Relaxed structures from a DFT study of the etch step (*Si)2GeCl2 + Cl2(g) → (*Si)GeCl3 + *SiCl (Cl2 breaking the Ge-Si back bond; once the site has reacted with 1 Cl2; Ge in place of the reacting Si atom) on Si(100)-(2×1), with one Cl on each dimer atom

They can include metastable forms and reference structures, such as a clean host or a free molecule. Learned potentials proposed many of the starting structures, and made any amorphous part.

A slab (Cl10GeH16Si55), relaxed in r2SCAN+rVV10 with the first 32 atoms held:
82
Lattice="10.8715 0 0 0 10.8715 0 0 0 22.5" pbc="T T F"
H 0.805 0.805 6.004
H 6.24 0.804 6
H 1.913 1.913 6.004
H 7.35 1.914 6
H 3.523 3.523 6.004
H 8.958 3.522 6
H 4.63 4.63 6.004
H 10.068 4.632 6
H 0.804 6.24 6
H 6.241 6.241 6.004
H 1.914 7.35 6
H 7.348 7.348 6.004
H 3.522 8.958 6
H 8.959 8.959 6.004
H 4.632 10.068 6
H 10.066 10.066 6.004
Si 0 0 6.927
Si 5.436 0 6.927
Si 2.718 2.718 6.927
Si 8.154 2.718 6.927
Si 0 5.436 6.927
Si 5.436 5.436 6.927
Si 2.718 8.154 6.927
Si 8.154 8.154 6.927
Si 4.077 1.359 8.286
Si 9.513 1.359 8.286
Si 1.359 4.077 8.286
Si 6.795 4.077 8.286
Si 4.077 6.795 8.286
Si 9.513 6.795 8.286
Si 1.359 9.513 8.286
Si 6.795 9.513 8.286
Si 2.724 0.005 9.622
Si 8.131 0.026 9.638
Si 5.459 2.708 9.647
Si 2.695 5.446 9.642
Si 0.024 8.128 9.638
Si 5.432 8.147 9.627
Si 10.848 2.742 9.664
Si 8.175 5.412 9.664
Si 4.076 4.081 10.942
Si 9.512 9.511 10.905
Si 1.367 1.369 10.955
Si 6.788 6.78 10.965
Si 4.083 9.519 10.973
Si 6.811 1.384 11.071
Si 9.505 4.073 11.121
Si 1.347 6.768 11.068
Si 10.822 0.029 12.238
Si 8.206 8.123 12.245
Si 2.797 2.675 12.294
Si 5.358 5.474 12.307
Si 2.681 8.234 12.349
Si 5.479 10.802 12.364
Si 8.091 2.763 12.543
Si 0.045 5.394 12.527
Si 4.05 1.216 13.679
Si 4.143 6.994 13.663
Si 1.229 9.544 13.652
Si 6.935 9.483 13.664
Si 9.577 1.342 13.761
Si 1.52 3.946 13.783
Si 6.577 4.168 13.824
Si 9.444 6.8 13.765
Si 2.208 0.366 14.905
Si 5.974 7.789 14.931
Si 10.348 8.638 14.924
Si 8.702 10.371 14.931
Si 0.563 2.15 14.981
Si 7.587 5.974 14.982
Si 5.205 2.656 15.108
Ge 2.933 5.495 15.053
Cl 6.692 2.053 16.361
Cl 3.584 2.718 16.467
Cl 4.692 5.448 16.476
Cl 1.448 5.963 16.523
Cl 5.541 8.582 16.777
Cl 2.633 10.482 16.771
Cl 0.043 2.565 16.926
Cl 8.152 5.556 16.917
Cl 10.7 8.454 16.938
Cl 8.395 10.568 16.956

A slab (Cl12GeH16Si55), relaxed in r2SCAN+rVV10 with the first 32 atoms held:
84
Lattice="10.8715 0 0 0 10.8715 0 0 0 27.5" pbc="T T F"
H 0.805 0.805 6.004
H 6.24 0.804 6
H 1.913 1.913 6.004
H 7.35 1.914 6
H 3.523 3.523 6.004
H 8.958 3.522 6
H 4.63 4.63 6.004
H 10.068 4.632 6
H 0.804 6.24 6
H 6.241 6.241 6.004
H 1.914 7.35 6
H 7.348 7.348 6.004
H 3.522 8.958 6
H 8.959 8.959 6.004
H 4.632 10.068 6
H 10.066 10.066 6.004
Si 0 0 6.927
Si 5.436 0 6.927
Si 2.718 2.718 6.927
Si 8.154 2.718 6.927
Si 0 5.436 6.927
Si 5.436 5.436 6.927
Si 2.718 8.154 6.927
Si 8.154 8.154 6.927
Si 4.077 1.359 8.286
Si 9.513 1.359 8.286
Si 1.359 4.077 8.286
Si 6.795 4.077 8.286
Si 4.077 6.795 8.286
Si 9.513 6.795 8.286
Si 1.359 9.513 8.286
Si 6.795 9.513 8.286
Si 2.724 0.005 9.622
Si 8.131 0.026 9.639
Si 5.459 2.708 9.646
Si 2.695 5.447 9.642
Si 0.024 8.128 9.638
Si 5.431 8.148 9.627
Si 10.848 2.742 9.666
Si 8.177 5.411 9.662
Si 4.076 4.08 10.939
Si 9.513 9.512 10.907
Si 1.367 1.367 10.957
Si 6.792 6.782 10.96
Si 4.08 9.519 10.974
Si 6.81 1.384 11.071
Si 9.505 4.073 11.122
Si 1.346 6.768 11.069
Si 10.822 0.028 12.243
Si 8.207 8.123 12.246
Si 2.799 2.672 12.293
Si 5.365 5.473 12.297
Si 2.677 8.236 12.352
Si 5.476 10.803 12.364
Si 8.089 2.764 12.543
Si 0.044 5.396 12.53
Si 4.153 6.993 13.648
Si 4.049 1.214 13.683
Si 1.225 9.541 13.663
Si 6.934 9.485 13.661
Si 9.576 1.344 13.762
Si 1.52 3.943 13.778
Si 6.574 4.17 13.822
Si 9.442 6.801 13.772
Si 2.204 0.366 14.911
Si 5.973 7.791 14.928
Si 10.338 8.64 14.938
Si 8.696 10.376 14.931
Si 0.562 2.153 14.982
Ge 2.95 5.491 15.03
Si 7.582 5.975 14.985
Si 5.202 2.659 15.109
Cl 6.693 2.077 16.366
Cl 3.582 2.715 16.469
Cl 4.673 5.452 16.487
Cl 1.441 6.037 16.453
Cl 5.531 8.585 16.772
Cl 2.618 10.482 16.78
Cl 0.044 2.593 16.922
Cl 8.135 5.559 16.922
Cl 10.661 8.458 16.958
Cl 8.377 10.581 16.954
Cl 0.01 5.465 19.296
Cl 9.333 5.406 20.551

A slab (Cl12GeH16Si55), relaxed in r2SCAN+rVV10 with the first 32 atoms held:
84
Lattice="10.8715 0 0 0 10.8715 0 0 0 27.5" pbc="T T F"
H 0.805 0.805 6.004
H 6.24 0.804 6
H 1.913 1.913 6.004
H 7.35 1.914 6
H 3.523 3.523 6.004
H 8.958 3.522 6
H 4.63 4.63 6.004
H 10.068 4.632 6
H 0.804 6.24 6
H 6.241 6.241 6.004
H 1.914 7.35 6
H 7.348 7.348 6.004
H 3.522 8.958 6
H 8.959 8.959 6.004
H 4.632 10.068 6
H 10.066 10.066 6.004
Si 0 0 6.927
Si 5.436 0 6.927
Si 2.718 2.718 6.927
Si 8.154 2.718 6.927
Si 0 5.436 6.927
Si 5.436 5.436 6.927
Si 2.718 8.154 6.927
Si 8.154 8.154 6.927
Si 4.077 1.359 8.286
Si 9.513 1.359 8.286
Si 1.359 4.077 8.286
Si 6.795 4.077 8.286
Si 4.077 6.795 8.286
Si 9.513 6.795 8.286
Si 1.359 9.513 8.286
Si 6.795 9.513 8.286
Si 2.724 0.005 9.622
Si 8.131 0.025 9.639
Si 5.459 2.707 9.645
Si 2.694 5.446 9.642
Si 0.023 8.128 9.639
Si 5.432 8.148 9.626
Si 10.847 2.742 9.665
Si 8.177 5.411 9.663
Si 4.076 4.08 10.938
Si 9.512 9.511 10.908
Si 1.365 1.367 10.955
Si 6.793 6.784 10.959
Si 4.08 9.518 10.974
Si 6.81 1.384 11.072
Si 9.505 4.074 11.124
Si 1.345 6.767 11.07
Si 10.82 0.028 12.243
Si 8.206 8.124 12.249
Si 2.797 2.671 12.288
Si 5.365 5.475 12.295
Si 2.676 8.235 12.352
Si 5.476 10.8 12.365
Si 8.089 2.764 12.545
Si 0.043 5.396 12.532
Si 4.152 6.992 13.648
Si 4.045 1.213 13.676
Si 1.223 9.542 13.66
Si 6.932 9.483 13.666
Si 9.574 1.343 13.765
Si 1.519 3.938 13.777
Si 6.573 4.172 13.82
Si 9.44 6.801 13.775
Si 2.205 0.364 14.908
Si 5.97 7.79 14.931
Si 10.338 8.641 14.939
Si 8.695 10.374 14.936
Si 0.561 2.15 14.983
Ge 2.949 5.487 15.027
Si 7.58 5.974 14.988
Si 5.201 2.655 15.1
Cl 6.705 2.061 16.338
Cl 1.424 6.03 16.436
Cl 3.595 2.706 16.474
Cl 4.659 5.456 16.494
Cl 5.533 8.582 16.777
Cl 2.625 10.477 16.774
Cl 0.048 2.588 16.925
Cl 8.133 5.555 16.925
Cl 10.669 8.462 16.959
Cl 8.379 10.573 16.96
Cl 0.064 5.462 19.301
Cl 9.448 5.278 20.618

A slab (Cl12GeH16Si55), relaxed in r2SCAN+rVV10 with the first 32 atoms held:
84
Lattice="10.8715 0 0 0 10.8715 0 0 0 27.5" pbc="T T F"
H 0.805 0.805 6.004
H 6.24 0.804 6
H 1.913 1.913 6.004
H 7.35 1.914 6
H 3.523 3.523 6.004
H 8.958 3.522 6
H 4.63 4.63 6.004
H 10.068 4.632 6
H 0.804 6.24 6
H 6.241 6.241 6.004
H 1.914 7.35 6
H 7.348 7.348 6.004
H 3.522 8.958 6
H 8.959 8.959 6.004
H 4.632 10.068 6
H 10.066 10.066 6.004
Si 0 0 6.927
Si 5.436 0 6.927
Si 2.718 2.718 6.927
Si 8.154 2.718 6.927
Si 0 5.436 6.927
Si 5.436 5.436 6.927
Si 2.718 8.154 6.927
Si 8.154 8.154 6.927
Si 4.077 1.359 8.286
Si 9.513 1.359 8.286
Si 1.359 4.077 8.286
Si 6.795 4.077 8.286
Si 4.077 6.795 8.286
Si 9.513 6.795 8.286
Si 1.359 9.513 8.286
Si 6.795 9.513 8.286
Si 8.144 0.022 9.635
Si 10.858 2.72 9.627
Si 8.102 5.446 9.628
Si 2.713 5.461 9.647
Si 0.061 8.121 9.641
Si 5.409 8.152 9.641
Si 5.453 2.717 9.654
Si 2.743 10.85 9.672
Si 9.412 4.033 10.942
Si 9.57 9.531 10.886
Si 1.398 1.412 10.97
Si 4.118 4.141 10.966
Si 6.744 6.804 11
Si 6.778 1.344 11.055
Si 1.41 6.792 11.097
Si 4.063 9.433 11.083
Si 10.755 5.4 12.23
Si 8.19 8.197 12.186
Si 0.064 10.86 12.248
Si 2.787 2.806 12.307
Si 8.132 2.705 12.443
Si 5.39 5.464 12.443
Si 5.445 10.795 12.403
Si 2.779 8.103 12.623
Si 4.025 1.309 13.642
Si 1.157 3.988 13.559
Si 9.471 6.833 13.574
Si 9.571 1.27 13.657
Si 6.97 9.513 13.682
Si 6.767 4.128 13.78
Si 1.334 9.567 13.783
Si 4.287 6.847 14.085
Si 2.192 0.558 14.948
Si 0.443 2.196 14.866
Cl 1.326 5.568 14.943
Si 7.81 5.906 14.93
Si 10.384 8.576 14.86
Si 8.789 10.357 14.918
Si 5.306 2.707 14.968
Si 6.274 7.76 15.017
Cl 3.644 3.526 15.908
Cl 6.345 1.752 16.433
Ge 3.634 6.307 16.478
Cl 8.614 5.324 16.722
Cl 0.052 2.824 16.771
Cl 10.73 8.041 16.807
Cl 3.211 8.415 16.793
Cl 6.421 8.661 16.868
Cl 8.865 10.859 16.917
Cl 2.606 0.481 16.959
Cl 5.469 5.695 17.487
Cl 2.243 5.531 17.962

A slab (Cl12GeH16Si55), relaxed in r2SCAN+rVV10 with the first 32 atoms held:
84
Lattice="10.8715 0 0 0 10.8715 0 0 0 27.5" pbc="T T F"
H 0.805 0.805 6.004
H 6.24 0.804 6
H 1.913 1.913 6.004
H 7.35 1.914 6
H 3.523 3.523 6.004
H 8.958 3.522 6
H 4.63 4.63 6.004
H 10.068 4.632 6
H 0.804 6.24 6
H 6.241 6.241 6.004
H 7.348 7.348 6.004
H 1.914 7.35 6
H 3.522 8.958 6
H 8.959 8.959 6.004
H 4.632 10.068 6
H 10.066 10.066 6.004
Si 0 0 6.927
Si 5.436 0 6.927
Si 2.718 2.718 6.927
Si 8.154 2.718 6.927
Si 0 5.436 6.927
Si 5.436 5.436 6.927
Si 2.718 8.154 6.927
Si 8.154 8.154 6.927
Si 4.077 1.359 8.286
Si 9.513 1.359 8.286
Si 1.359 4.077 8.286
Si 6.795 4.077 8.286
Si 4.077 6.795 8.286
Si 9.513 6.795 8.286
Si 1.359 9.513 8.286
Si 6.795 9.513 8.286
Si 8.127 0.038 9.631
Si 0.002 2.722 9.648
Si 2.715 5.442 9.646
Si 8.12 5.431 9.62
Si 0.049 8.123 9.633
Si 5.413 8.16 9.637
Si 5.455 2.709 9.653
Si 2.734 10.867 9.676
Si 9.553 9.544 10.86
Si 1.433 1.439 11.018
Si 9.404 4.016 10.966
Si 4.102 4.099 10.972
Si 6.755 6.788 10.963
Si 6.784 1.368 11.076
Si 1.377 6.76 11.071
Si 4.076 9.468 11.07
Si 8.186 8.185 12.147
Si 0.02 0.025 12.212
Si 10.747 5.374 12.262
Si 2.855 2.793 12.437
Si 5.424 5.413 12.379
Si 5.43 10.845 12.427
Si 8.113 2.73 12.507
Si 2.74 8.11 12.518
Si 1.17 3.996 13.636
Si 9.462 6.857 13.56
Si 6.976 9.527 13.61
Si 9.567 1.266 13.717
Si 1.326 9.591 13.651
Si 4.174 1.352 13.865
Si 6.719 4.163 13.885
Si 4.311 6.872 13.859
Si 10.428 8.604 14.797
Si 2.236 0.461 14.934
Si 0.493 2.145 14.914
Si 7.789 6.005 14.948
Si 6.163 7.825 14.916
Si 8.76 10.29 14.902
Cl 1.271 5.65 14.986
Si 5.693 2.54 15.361
Cl 3.345 3.639 15.835
Cl 7.795 2.368 15.854
Ge 3.853 5.818 16.098
Cl 8.769 5.586 16.709
Cl 0.063 8.182 16.738
Cl 5.436 8.624 16.685
Cl 0.098 2.662 16.863
Cl 8.372 10.359 16.923
Cl 2.456 10.742 16.889
Cl 5.236 1.759 17.24
Cl 5.678 5.308 17.193
Cl 2.71 6.518 17.763
